Relaxed structures from a DFT study of the gas-phase protolysis TiBr4 + (CH3)2NNH2 → Ti(CH3N(CH3)NH)Br3 + HBr

They can include metastable forms and fragments. Learned potentials proposed many of the starting structures.

A free molecule (3 Br, 2 C, 7 H, 2 N and 1 Ti atoms, singlet), relaxed in ωB97X-D3(BJ):
15
pbc="F F F"
Ti 0.974 1.415 0.727
Br 0.067 1.281 2.899
Br 1.259 3.688 0.226
Br 3.093 0.397 0.551
C -1.416 -0.7 0.479
H -1.215 -1.577 1.11
H -2.125 -0.978 -0.32
H -1.845 0.095 1.098
N -0.154 -0.232 -0.109
C 0.462 -1.236 -0.984
H -0.238 -1.518 -1.791
H 0.712 -2.126 -0.39
H 1.381 -0.826 -1.415
N -0.195 1.056 -0.634
H -0.76 1.261 -1.448

The reactants' complex (4 Br, 2 C, 8 H, 2 N and 1 Ti atoms, singlet), relaxed in ωB97X-D3(BJ):
17
pbc="F F F"
Ti -1.034 -1.492 0.254
Br -0.971 -1.082 2.658
Br -2.04 -1.126 -1.936
Br -2.515 -3.291 0.618
Br 0.911 -2.752 -0.189
C 0.719 0.719 -1.408
H -0.033 0.446 -2.155
H 1.641 0.165 -1.627
H 0.921 1.804 -1.43
N 0.277 0.308 -0.067
C 1.266 0.738 0.932
H 1.452 1.822 0.847
H 0.924 0.479 1.938
H 2.191 0.184 0.727
N -1.067 0.697 0.243
H -1.513 1.184 -0.527
H -1.129 1.198 1.123
